Relaxed surfaces of RhBO3 (P6322)

Miller indices refer to the conventional cell with roughly a = 4.6 Å, c = 5.0 Å. A slab's termination, or an adsorbate's site, needn't be the most stable one. Unless it was free, the lattice is the bulk crystal's, which may come from another functional.

A (0001) slab (12 B, 36 O and 12 Rh atoms), relaxed in r2SCAN:
60
Lattice="4.578 0 0 0 7.9293 0 0 0 29.4673" pbc="T T F"
O 2.005 4.622 7.166
Rh 0.559 5.566 7.943
B 2.559 3.781 8.1
O 1.175 7.482 8.11
B 4.429 0.011 8.336
O 3.939 3.972 8.396
O 3.636 6.778 8.406
O 4.012 1.231 8.536
O 1.852 2.828 8.734
Rh 0.12 2.672 9.706
Rh 2.136 6.643 9.696
O 0.951 4.009 10.947
B 2.336 3.99 10.894
O 2.986 5.201 10.909
O 3.179 0.031 10.975
B 4.544 0.046 10.95
O 0.708 1.208 10.963
O 3.062 2.816 11.001
O 0.635 6.771 10.983
Rh 2.303 1.363 12.216
Rh 4.572 5.318 12.214
B 0.001 0.033 13.473
O 1.376 0.035 13.468
O 3.893 1.228 13.478
O 1.602 2.809 13.474
B 2.289 4 13.468
O 3.666 4.002 13.486
O 1.599 5.192 13.467
O 3.887 6.77 13.474
Rh 0.003 2.678 14.738
Rh 2.286 6.642 14.73
B 0 0.035 15.999
O 3.201 0.038 15.981
O 0.69 1.227 16
O 2.98 2.806 15.993
O 0.913 3.999 15.999
B 2.288 3.998 15.994
O 2.974 5.193 15.989
O 0.687 6.773 15.994
Rh 2.295 1.353 17.254
Rh 4.564 5.328 17.252
O 1.338 0.044 18.52
O 1.654 2.806 18.485
B 2.323 4.01 18.517
O 3.688 3.996 18.492
O 1.581 5.173 18.504
O 3.805 6.781 18.466
B 4.531 0.025 18.573
O 3.881 1.237 18.558
Rh 0.153 2.678 19.771
Rh 2.169 6.636 19.761
O 0.437 6.792 20.734
O 2.855 5.196 20.931
O 2.928 0.008 21.071
O 3.231 2.814 21.061
B 2.438 3.976 21.131
O 1.114 3.517 21.357
B 4.308 7.746 21.367
Rh 1.73 1.602 21.524
O 0.284 0.657 22.301

A (0001) slab (6 B, 18 O and 6 Rh atoms), relaxed in r2SCAN with the first 10 atoms held:
30
Lattice="4.578 0 0 -2.289 3.9647 0 0 0 28.2067" pbc="T T F"
Rh 2.289 1.322 12.212
B 0 0 13.473
O 1.377 0 13.473
O -0.688 1.192 13.473
O 1.601 2.772 13.473
Rh 0 2.643 14.734
B 0 0 15.994
O 3.201 0 15.994
O 0.688 1.192 15.994
O -1.601 2.772 15.994
Rh 2.289 1.322 7.313
B 0 0 8.336
O -0.563 1.24 8.33
O 1.496 2.857 8.33
O -0.933 3.832 8.33
Rh 0 2.643 9.689
B 0 0 10.934
O 3.201 0.016 10.927
O 0.703 1.185 10.927
O 2.963 2.764 10.927
Rh 2.289 1.322 17.272
B 0 0 18.523
O -0.686 1.199 18.496
O 1.594 2.771 18.496
O -0.908 3.96 18.496
Rh 0 2.643 19.846
O 0.652 1.206 20.924
O -1.571 2.797 20.924
O 0.918 3.926 20.924
B 0 0 20.993

A (10-11) slab (16 B, 48 O and 16 Rh atoms), relaxed in r2SCAN:
80
Lattice="4.578 0 0 0 12.8288 0 0 0 26.8067" pbc="T T F"
O 1.375 0.095 7.085
B 0.3 12.422 7.497
O 3.044 9.11 7.793
O 0.603 2.95 7.863
O 3.802 11.952 8.009
O 1.509 5.638 8.157
Rh 0.03 10.047 8.531
O 3.174 1.997 8.598
B 4.563 2.061 8.649
Rh 2.179 3.9 8.565
O 0.995 8.291 8.579
B 2.396 8.317 8.66
Rh 2.286 0.224 8.976
Rh 0.14 6.535 9.045
O 1.605 11.125 9.361
O 3.831 4.768 9.456
O 0.651 1.237 9.596
O 3.024 7.634 9.687
O 1.317 3.961 10.33
B 4.51 3.965 10.308
B 2.293 10.375 10.265
O 3.677 10.398 10.294
O 2.974 0.272 10.884
O 0.654 6.737 10.968
O 3.841 3.195 11.228
O 1.605 9.632 11.204
Rh 4.572 1.329 11.556
Rh 2.292 7.765 11.586
O 0.916 12.359 11.825
B 2.291 12.357 11.825
O 3.175 5.953 11.884
B 4.544 5.958 11.875
Rh 2.267 4.134 12.116
Rh 0.011 10.551 12.102
O 1.589 2.24 12.458
O 3.886 8.676 12.478
O 0.669 5.209 12.789
O 2.977 11.622 12.768
B 2.286 1.498 13.388
O 3.662 1.487 13.383
B 4.575 7.943 13.419
O 1.373 7.954 13.424
O 2.958 4.233 14.018
O 0.688 10.648 14.039
O 1.597 0.765 14.329
O 3.878 7.201 14.349
Rh 4.556 5.307 14.691
Rh 2.3 11.719 14.705
O 0.886 3.488 14.922
B 2.255 3.483 14.932
B 0.002 9.913 14.982
O 3.205 9.911 14.981
Rh 0.003 1.676 15.221
Rh 2.283 8.112 15.25
O 1.552 6.246 15.579
O 3.894 12.638 15.602
O 2.943 2.704 15.839
O 0.685 9.169 15.922
B 2.221 5.477 16.499
O 3.606 5.48 16.477
B 0.004 11.895 16.542
O 1.388 11.872 16.512
O 0.735 1.808 17.12
O 2.94 8.204 17.21
O 1.542 4.673 17.351
O 3.894 11.146 17.446
Rh 2.429 2.907 17.761
Rh 4.575 9.218 17.831
B 0.107 1.125 18.147
O 3.284 1.151 18.227
Rh 4.468 5.541 18.242
O 0.885 7.444 18.209
B 2.274 7.38 18.157
Rh 2.319 12.223 18.276
O 3.798 3.803 18.65
O 1.513 10.318 18.797
O 2.892 6.492 18.944
O 0.755 0.331 19.014
B 2.589 9.848 19.31
O 3.664 9.346 19.721

A (10-12) slab (10 B, 30 O and 10 Rh atoms), relaxed in r2SCAN:
50
Lattice="4.578 0 0 0 9.3968 0 0 0 24.1295" pbc="T T F"
O 0.703 2.431 7.201
O 1.604 7.145 7.243
Rh 2.333 8.912 7.637
B 0.038 1.399 7.719
O 3.226 1.373 7.756
B 2.275 6.085 7.787
O 3.626 6.146 7.885
Rh 2.277 3.146 8.214
O 1.526 5.026 8.347
O 0.653 0.282 8.354
O 3.876 3.734 9.316
O 2.963 8.413 9.402
Rh 4.557 5.611 9.548
O 1.378 2.698 9.908
B 4.569 2.719 9.903
O 0.893 7.395 9.96
B 2.259 7.354 9.968
Rh 0.024 9.2 10.288
O 3.906 1.703 10.551
O 2.967 6.37 10.597
O 1.628 0.367 11.419
O 0.711 5.07 11.433
Rh 2.309 2.285 11.697
B 0.037 4.059 12.065
O 3.228 4.059 12.065
B 2.313 8.757 12.065
O 3.695 8.757 12.065
Rh 2.309 5.832 12.432
O 0.711 3.047 12.696
O 1.628 7.751 12.711
O 2.967 1.748 13.533
O 3.906 6.414 13.578
Rh 0.024 8.314 13.841
O 0.893 0.723 14.17
B 2.259 0.763 14.161
O 1.378 5.419 14.221
B 4.569 5.398 14.227
Rh 4.557 2.507 14.581
O 2.963 9.101 14.727
O 3.876 4.383 14.814
O 1.526 3.092 15.782
O 0.653 7.835 15.775
Rh 2.277 4.971 15.915
O 3.626 1.972 16.245
B 2.275 2.032 16.343
B 0.038 6.719 16.41
O 3.226 6.745 16.373
Rh 2.333 8.602 16.492
O 1.604 0.973 16.887
O 0.703 5.687 16.928

A (11-23) slab (16 B, 48 O and 16 Rh atoms), relaxed in r2SCAN with the first 30 atoms held:
80
Lattice="7.9293 0 0 3.9647 8.5195 0 0 0 25.3157" pbc="T T F"
B 3.965 2.632 10.694
O 3.965 6.704 10.832
Rh 2.643 0.041 11.033
O 6.737 6.524 10.964
O 9.122 6.524 10.964
O 2.772 2.077 11.102
O 5.157 2.077 11.102
O 7.929 1.896 11.234
B 7.929 5.969 11.372
Rh 9.251 3.378 11.71
B 7.929 0.787 12.049
O 7.929 4.859 12.187
O 2.772 4.679 12.319
O 5.157 4.679 12.319
Rh 10.572 6.715 12.388
O 1.192 0.232 12.457
O 6.737 0.232 12.457
O 3.965 0.051 12.589
B 3.965 4.124 12.727
Rh 5.286 1.533 13.065
B 7.929 7.461 13.404
O 3.965 3.014 13.541
O 6.737 2.834 13.674
O 9.122 2.834 13.674
Rh 6.608 4.87 13.743
O 6.737 6.906 13.811
O 9.122 6.906 13.811
O 3.965 6.726 13.944
B 7.929 2.279 14.081
Rh 5.286 8.207 14.42
O 3.898 7.596 7.313
Rh 1.133 0.52 7.874
B 3.984 6.413 8
O 2.753 1.762 8.245
O 7.902 1.928 8.188
O 5.108 1.802 8.307
O 2.735 5.803 8.31
O 5.147 5.896 8.434
Rh 2.678 3.812 8.468
O 7.99 5.658 8.494
B 3.972 1.166 8.629
Rh 9.275 7.062 9.058
B 7.922 4.531 9.207
O 7.858 8.508 9.391
Rh 6.629 1.905 9.625
O 6.731 3.955 9.62
O 9.1 3.933 9.738
O 5.134 8.384 9.694
O 10.68 8.408 9.691
O 3.969 3.78 9.931
B 3.925 7.823 10.054
Rh 5.292 5.251 10.314
O 7.899 1.126 14.817
B 3.922 5.625 14.766
O 2.757 0.998 15.029
O 5.139 0.999 15.028
Rh 2.611 3.021 15.105
O 2.738 5.05 15.139
O 5.133 5.07 15.15
B 3.941 0.452 15.442
O 7.883 4.911 15.354
Rh 9.248 6.354 15.76
B 7.945 3.737 16.123
O 7.915 7.83 16.202
Rh 6.57 1.197 16.372
O 9.05 3.052 16.409
O 10.666 7.682 16.42
O 5.094 7.767 16.45
O 6.73 3.21 16.581
O 3.91 3.06 16.682
B 3.921 7.092 16.859
Rh 5.237 4.505 17.034
B 4.018 1.922 17.51
O 3.918 5.925 17.502
O 5.202 1.336 17.806
O 9.077 5.788 17.772
Rh 6.612 7.985 17.766
O 2.844 1.353 17.941
O 6.546 5.838 17.949
B 7.831 5.877 17.908
